Relaxed point defects in NaGaO2 (R-3m)

Each is one defect in a periodic cell, named by the atoms that it adds and removes. Nearby atoms may have rearranged, and its site needn't be the most stable one. Unless it was free, the lattice is the bulk crystal's, which may come from another functional.

Ga in place of one O atom (Ga21Na20O39, charge +2, atomic moments summing to 0.7 μB), loosely relaxed in r2SCAN:
80
Lattice="7.4431 4.2973 -5.3153 -7.4431 4.2973 -5.3153 0 10.3135 0" pbc="T T T"
O 1.495 9.535 -9.206
O -0.056 17.157 -9.205
O -0.001 12.095 -9.072
O -1.422 9.429 -9.021
O -1.489 14.629 -9.028
O 1.492 14.668 -9.013
Ga 1.527 7.724 -8.628
Ga -1.571 7.692 -8.104
Ga 0.003 10.432 -8.11
Ga -2.972 10.31 -7.958
Ga 2.969 10.342 -7.989
Ga -1.495 12.916 -7.98
Ga 1.487 12.935 -7.978
Ga -2.977 15.469 -7.975
Ga -0.016 15.469 -7.993
Ga 2.989 15.463 -7.987
O -1.464 6.069 -6.953
O 1.448 11.144 -6.962
O -4.443 6.047 -6.907
O 4.404 6.043 -6.933
O 1.406 6.132 -6.924
O -2.914 8.588 -6.94
O 2.822 8.607 -6.932
O -1.441 11.137 -6.942
O -4.445 11.152 -6.911
O 4.411 11.16 -6.888
O -2.945 13.743 -6.902
O 0.004 13.768 -6.915
O 2.949 13.78 -6.906
Ga 0.842 8.1 -6.489
Na -5.95 6.938 -5.357
Na -5.959 11.938 -5.434
Na -2.946 11.993 -5.351
Na 5.914 12.004 -5.371
Na -4.379 14.663 -5.426
Na 1.487 4.294 -5.293
Na 4.453 4.315 -5.338
Na -3.021 6.912 -5.312
Na 3.005 6.859 -5.258
Na 5.932 6.893 -5.326
Na 4.455 9.447 -5.285
Na -4.456 9.454 -5.312
Na -1.501 9.456 -5.261
Na 7.431 9.467 -5.32
Na -0.035 12.064 -5.316
Na 2.999 12.109 -5.32
Na -1.518 14.533 -5.301
Na 1.602 9.88 -5.075
Na -0.295 6.564 -5.048
O -4.407 12.866 -3.852
O 4.442 12.888 -3.758
O -3.008 5.139 -3.685
O 2.993 5.143 -3.71
O -1.535 7.713 -3.67
O 1.492 7.717 -3.682
O 4.481 7.724 -3.7
O -4.486 7.76 -3.701
O -2.989 10.315 -3.714
O -0.011 10.328 -3.672
O -1.503 12.88 -3.702
O 1.484 12.866 -3.706
O -0.021 5.074 -3.641
O 3.024 10.331 -3.642
Ga -2.962 3.43 -2.663
Ga 2.959 3.438 -2.664
Ga -0.009 8.586 -2.662
Ga -1.5 11.171 -2.665
Ga -0.007 3.415 -2.631
Ga -1.523 5.997 -2.578
Ga 1.491 5.993 -2.642
Ga -2.992 8.6 -2.647
Ga 2.986 8.582 -2.632
Ga 1.487 11.192 -2.594
O -0.022 1.738 -1.578
O -1.545 4.286 -1.561
O 1.504 4.298 -1.585
O -0.018 6.859 -1.604
O -1.52 9.458 -1.604
O 1.493 9.452 -1.581
Na -0.067 10.34 -0.122

Ga in place of one O atom (Ga21Na20O39, charge +4, atomic moments summing to 0.6 μB), loosely relaxed in r2SCAN:
80
Lattice="7.4431 4.2973 -5.3153 -7.4431 4.2973 -5.3153 0 10.3135 0" pbc="T T T"
O -0.005 12.143 -9.098
O -1.495 14.654 -9.052
O -1.405 9.425 -8.96
O 1.429 9.471 -9.014
O 1.483 14.748 -8.987
O -0.022 17.27 -9.006
Ga 1.583 7.705 -8.364
Ga -1.654 7.682 -8.104
Ga -0.021 10.522 -8.117
Ga 2.951 10.392 -7.986
Ga -1.498 12.951 -7.998
Ga 1.483 12.987 -7.994
Ga 3.054 15.438 -8.032
Ga -3.006 15.462 -7.997
Ga -0.056 15.488 -7.988
Ga -2.974 10.309 -7.937
O 4.451 6.025 -6.967
O -1.53 6.066 -6.983
O -4.513 11.183 -7.006
O 1.432 11.226 -6.999
O -4.47 6.017 -6.92
O -2.929 8.589 -6.924
O -1.447 11.153 -6.931
O 4.411 11.164 -6.9
O -2.963 13.745 -6.916
O -0.009 13.815 -6.928
O 2.958 13.81 -6.93
O 1.404 6.223 -6.816
O 2.743 8.586 -6.815
Ga 1.283 7.853 -5.856
Na -5.962 11.991 -5.419
Na -2.975 11.991 -5.364
Na 5.949 12.014 -5.361
Na 3.025 12.165 -5.355
Na -4.438 14.63 -5.403
Na 4.492 14.577 -5.358
Na 1.483 4.292 -5.299
Na -5.958 6.907 -5.346
Na -3.105 6.916 -5.319
Na 6.012 6.905 -5.347
Na -4.486 9.463 -5.336
Na -1.526 9.463 -5.277
Na 4.46 9.454 -5.293
Na -0.075 12.13 -5.34
Na -1.564 14.489 -5.313
Na 3.345 6.657 -5.209
Na 1.558 10.167 -5.168
Na -0.555 6.454 -5.138
O 1.47 7.708 -4.01
O -4.407 12.88 -3.784
O 4.416 12.883 -3.782
O -3.061 5.125 -3.655
O -0.027 5.073 -3.667
O 2.996 5.112 -3.704
O -1.543 7.708 -3.7
O 4.505 7.725 -3.701
O -4.502 7.778 -3.72
O -2.973 10.304 -3.75
O -0.022 10.299 -3.718
O 3.011 10.308 -3.682
O 1.477 12.84 -3.733
O -1.485 12.864 -3.727
Ga -2.893 3.403 -2.703
Ga 0.005 3.395 -2.654
Ga 2.934 3.408 -2.675
Ga 1.477 5.932 -2.674
Ga -2.992 8.598 -2.671
Ga -0.049 8.597 -2.693
Ga 3.023 8.608 -2.669
Ga -1.476 11.15 -2.683
Ga -1.527 5.993 -2.586
Ga 1.479 11.17 -2.616
O 0.026 6.884 -1.686
O 1.483 9.39 -1.675
O -0.011 1.704 -1.595
O -1.541 4.283 -1.58
O 1.491 4.274 -1.597
O -1.512 9.443 -1.615
Na -0.033 10.315 -0.082
Na -0.004 5.195 -0.031

Ga in place of one O atom (Ga21Na20O39, charge -2, atomic moments summing to 0.7 μB), loosely relaxed in r2SCAN:
80
Lattice="7.4431 4.2973 -5.3153 -7.4431 4.2973 -5.3153 0 10.3135 0" pbc="T T T"
Na 0.003 8.602 -10.552
Na 0.001 13.765 -10.623
O -1.623 9.519 -9.166
O 1.64 9.544 -9.185
O -0.011 17.029 -9.172
O 0.003 12.048 -9.051
O -1.511 14.563 -9.063
O 1.512 14.569 -9.063
Ga -1.574 7.687 -8.005
Ga 1.572 7.714 -8.011
Ga -2.995 10.316 -8.006
Ga 3.01 10.325 -8.013
Ga 0.023 10.415 -8.001
Ga -1.528 12.905 -7.981
Ga 1.533 12.914 -7.982
Ga -2.992 15.435 -7.959
Ga 2.99 15.445 -7.953
Ga 0.001 15.458 -7.987
O -1.542 5.784 -6.903
O 1.537 5.786 -6.897
O -4.487 6.028 -6.919
O 4.486 6.034 -6.913
O -3.204 8.662 -6.919
O 3.202 8.672 -6.917
O -4.518 11.18 -6.915
O 4.521 11.183 -6.914
O -1.673 11.319 -6.911
O 1.676 11.322 -6.919
O -3.045 13.738 -6.907
O 0.001 13.701 -6.938
O 3.045 13.742 -6.903
Ga -0.005 8.597 -6.678
Na -2.905 6.909 -5.38
Na 2.908 6.907 -5.38
Na -0.001 11.919 -5.387
Na -4.43 4.325 -5.335
Na 4.434 4.326 -5.331
Na -5.924 6.918 -5.329
Na 5.929 6.91 -5.32
Na -4.525 9.475 -5.32
Na 4.529 9.47 -5.319
Na -5.955 12.027 -5.336
Na 5.952 12.024 -5.339
Na -3.039 12.068 -5.306
Na 3.037 12.065 -5.307
Na -1.488 14.499 -5.328
Na 1.49 14.499 -5.326
Na 0 6.594 -5.246
Na -1.735 9.58 -5.236
Na 1.73 9.58 -5.242
O -2.893 5.166 -3.762
O 2.9 5.163 -3.763
O -4.393 7.775 -3.763
O 4.4 7.764 -3.763
O 0.002 5.104 -3.706
O -1.478 7.74 -3.703
O 1.481 7.738 -3.707
O -2.99 10.348 -3.686
O 0 10.338 -3.683
O 2.99 10.34 -3.69
O -4.439 12.888 -3.714
O -1.474 12.872 -3.717
O 1.473 12.869 -3.718
O 4.436 12.881 -3.717
Ga -2.929 3.458 -2.655
Ga 2.928 3.454 -2.66
Ga -1.477 6.014 -2.658
Ga 1.483 6.011 -2.659
Ga 0.001 8.6 -2.689
Ga 2.962 8.578 -2.651
Ga 0 3.425 -2.649
Ga -2.959 8.585 -2.648
Ga -1.482 11.179 -2.622
Ga 1.481 11.175 -2.622
O 0 1.729 -1.571
O -1.438 4.3 -1.591
O 1.439 4.297 -1.593
O 0.002 6.869 -1.611
O -1.476 9.462 -1.592
O 1.478 9.458 -1.593

Ga in place of one Na atom (Ga21Na19O40, charge +2), loosely relaxed in r2SCAN:
80
Lattice="7.4431 4.2973 -5.3153 -7.4431 4.2973 -5.3153 0 10.3135 0" pbc="T T T"
O -1.363 9.375 -9.254
O 1.366 9.375 -9.254
O 0.002 17.339 -9.258
O 0.002 12.028 -9.047
O -1.485 14.603 -9.029
O 1.488 14.603 -9.029
Ga -1.487 7.728 -8.034
Ga 1.491 7.728 -8.034
Ga -3.018 10.329 -7.976
Ga 0.002 10.304 -8.031
Ga 3.023 10.33 -7.976
Ga -1.479 12.87 -7.986
Ga 1.484 12.87 -7.985
Ga 0.002 15.397 -7.963
Ga -2.975 15.47 -7.973
Ga 2.978 15.47 -7.973
O -1.439 6.03 -6.983
O 1.442 6.03 -6.982
O -2.937 8.62 -6.983
O 0.002 8.589 -7
O 2.94 8.62 -6.983
O -1.492 11.114 -6.981
O 1.496 11.114 -6.981
O -4.442 6.025 -6.903
O 4.445 6.026 -6.904
O -4.463 11.192 -6.903
O 4.467 11.192 -6.902
O -2.967 13.733 -6.917
O 0.001 13.711 -6.904
O 2.97 13.734 -6.916
Ga -7.441 4.297 -5.314
Na 4.399 4.297 -5.316
Na -5.92 6.923 -5.322
Na -2.945 6.889 -5.333
Na 0.001 6.906 -5.323
Na 2.948 6.889 -5.334
Na 5.924 6.922 -5.323
Na -4.448 9.454 -5.317
Na -1.466 9.453 -5.317
Na 1.47 9.454 -5.317
Na 4.452 9.454 -5.318
Na -5.919 11.986 -5.31
Na -2.944 12.017 -5.3
Na 0.001 12.001 -5.309
Na 2.948 12.018 -5.299
Na 5.923 11.986 -5.309
Na -4.396 14.609 -5.317
Na -1.475 14.61 -5.317
Na 1.479 14.61 -5.316
O -2.966 5.173 -3.717
O 0.002 5.195 -3.728
O 2.97 5.173 -3.717
O -4.463 7.716 -3.73
O 4.467 7.716 -3.732
O -1.492 7.793 -3.652
O 1.496 7.793 -3.652
O -2.936 10.287 -3.651
O -4.442 12.882 -3.729
O -1.439 12.877 -3.652
O 1.442 12.876 -3.65
O 4.445 12.882 -3.728
O 0.002 10.318 -3.631
O 2.94 10.286 -3.65
Ga -2.974 3.437 -2.659
Ga 2.977 3.436 -2.659
Ga 0.001 3.507 -2.668
Ga -3.018 8.578 -2.657
Ga 3.024 8.577 -2.66
Ga -1.479 6.037 -2.647
Ga 1.483 6.037 -2.647
Ga 0.002 8.602 -2.602
Ga -1.489 11.18 -2.599
Ga 1.491 11.179 -2.599
O -1.484 4.306 -1.603
O 1.487 4.305 -1.603
O 0.002 6.88 -1.585
O 0.001 1.569 -1.374
O -1.361 9.535 -1.377
O 1.361 9.536 -1.375
Na 0.002 5.157 -0.001

One Na vacancy (Ga38Na37O76, charge -1), relaxed in r2SCAN:
151
Lattice="-10.4204 -7.7351 0 -11.909 5.1567 0 -2.9773 -6.8757 -10.6306" pbc="T T T"
Na -17.849 -12.045 -10.627
Na -20.859 -6.882 -10.627
Na -14.883 -6.857 -10.627
Na -16.311 -4.188 -10.629
O -16.371 -11.173 -9.031
O -13.398 -11.172 -9.026
O -10.424 -11.174 -9.032
O -23.797 -8.584 -8.969
O -20.843 -8.598 -9.031
O -17.864 -8.594 -9.035
O -14.886 -8.593 -9.034
O -11.911 -8.594 -9.037
O -8.931 -8.597 -9.037
O -19.354 -6.016 -9.033
O -16.377 -6.013 -9.031
O -13.396 -6.012 -9.032
O -10.418 -6.015 -9.037
O -7.44 -6.019 -9.032
O -4.485 -6.004 -8.969
O -14.887 -3.461 -8.969
O -17.864 -3.438 -9.026
O -11.909 -3.438 -9.026
O -8.931 -3.439 -9.033
Ga -17.861 -10.317 -7.977
Ga -14.885 -10.32 -7.973
Ga -11.911 -10.32 -7.974
Ga -22.333 -7.737 -7.958
Ga -19.356 -7.736 -7.977
Ga -16.373 -7.731 -7.977
Ga -13.397 -7.731 -7.977
Ga -10.421 -7.735 -7.98
Ga -7.437 -7.733 -7.973
Ga -20.845 -5.158 -7.977
Ga -17.858 -5.152 -7.972
Ga -14.886 -5.152 -7.958
Ga -11.914 -5.152 -7.973
Ga -8.929 -5.159 -7.977
Ga -5.951 -5.159 -7.958
Ga -2.977 -5.175 -7.976
Ga -16.36 -2.569 -7.976
Ga -13.413 -2.57 -7.977
Ga -10.427 -2.576 -7.972
O -10.42 -9.451 -6.918
O -16.378 -9.45 -6.915
O -13.399 -9.447 -6.917
O -23.818 -6.861 -6.896
O -20.839 -6.875 -6.91
O -17.866 -6.881 -6.915
O -14.887 -6.878 -6.91
O -11.906 -6.877 -6.918
O -8.935 -6.877 -6.918
O -5.967 -6.883 -6.895
O -19.358 -4.302 -6.917
O -16.388 -4.306 -6.894
O -13.385 -4.305 -6.895
O -10.414 -4.3 -6.917
O -7.445 -4.296 -6.91
O -4.466 -4.282 -6.894
O -14.886 -1.719 -6.882
O -11.896 -1.726 -6.894
O -8.926 -1.718 -6.915
Na -14.888 -8.594 -5.319
Na -11.91 -8.594 -5.318
Na -8.933 -8.596 -5.318
Na -22.331 -6.015 -5.314
Na -19.353 -6.018 -5.319
Na -16.377 -6.017 -5.311
Na -13.396 -6.016 -5.315
Na -10.419 -6.016 -5.318
Na -7.444 -6.019 -5.315
Na -17.863 -3.436 -5.316
Na -14.888 -3.438 -5.312
Na -11.911 -3.439 -5.316
Na -8.93 -3.437 -5.319
Na -5.954 -3.436 -5.312
Na -2.975 -3.44 -5.316
Na -16.374 -0.858 -5.312
Na -13.397 -0.861 -5.312
Na -10.419 -0.861 -5.312
Na -7.443 -0.86 -5.315
O -16.381 -7.736 -3.715
O -13.411 -7.728 -3.737
O -10.421 -7.735 -3.749
O -20.84 -5.172 -3.737
O -17.862 -5.159 -3.721
O -14.893 -5.155 -3.714
O -5.949 -5.153 -3.714
O -11.922 -5.15 -3.735
O -8.919 -5.149 -3.737
O -19.34 -2.571 -3.735
O -16.372 -2.577 -3.712
O -13.401 -2.577 -3.712
O -10.42 -2.576 -3.721
O -7.441 -2.574 -3.715
O -4.468 -2.579 -3.72
O -1.488 -2.593 -3.735
O -14.886 -0.004 -3.712
O -11.908 -0.008 -3.714
O -8.928 -0.005 -3.715
Ga -14.88 -6.879 -2.658
Ga -11.894 -6.884 -2.654
Ga -8.946 -6.885 -2.654
Ga -22.33 -4.28 -2.654
Ga -19.356 -4.296 -2.672
Ga -16.378 -4.295 -2.653
Ga -13.393 -4.302 -2.657
Ga -10.42 -4.302 -2.673
Ga -7.448 -4.302 -2.658
Ga -4.462 -4.297 -2.653
Ga -17.87 -1.722 -2.657
Ga -14.886 -1.719 -2.651
Ga -11.91 -1.723 -2.654
Ga -8.933 -1.723 -2.653
Ga -5.95 -1.719 -2.653
Ga -2.973 -1.717 -2.672
Ga -13.396 0.866 -2.657
Ga -10.422 0.866 -2.658
Ga -7.446 0.862 -2.653
O -10.419 -5.993 -1.662
O -20.821 -3.451 -1.662
O -1.509 -0.871 -1.662
O -16.376 -6.016 -1.597
O -13.398 -6.017 -1.604
O -7.443 -6.016 -1.604
O -17.867 -3.435 -1.599
O -14.888 -3.44 -1.593
O -11.91 -3.443 -1.599
O -8.93 -3.442 -1.6
O -5.953 -3.438 -1.597
O -16.376 -0.858 -1.593
O -13.395 -0.861 -1.593
O -10.421 -0.862 -1.597
O -7.443 -0.86 -1.595
O -4.464 -0.856 -1.599
O -14.882 1.72 -1.598
O -11.909 1.717 -1.604
O -8.936 1.718 -1.599
Na -11.846 -5.266 0
Na -8.996 -5.266 -0.001
Na -19.479 -2.578 0.001
Na -16.393 -2.577 0
Na -13.391 -2.595 0
Na -10.424 -2.597 -0.003
Na -7.453 -2.593 0
Na -4.448 -2.572 -0.003
Na -14.876 0.014 0
Na -8.939 0.016 0
Na -5.937 -0.002 0
Na -2.851 -0.001 -0.001
Na -7.457 2.591 -0.003
Na -10.483 2.688 0
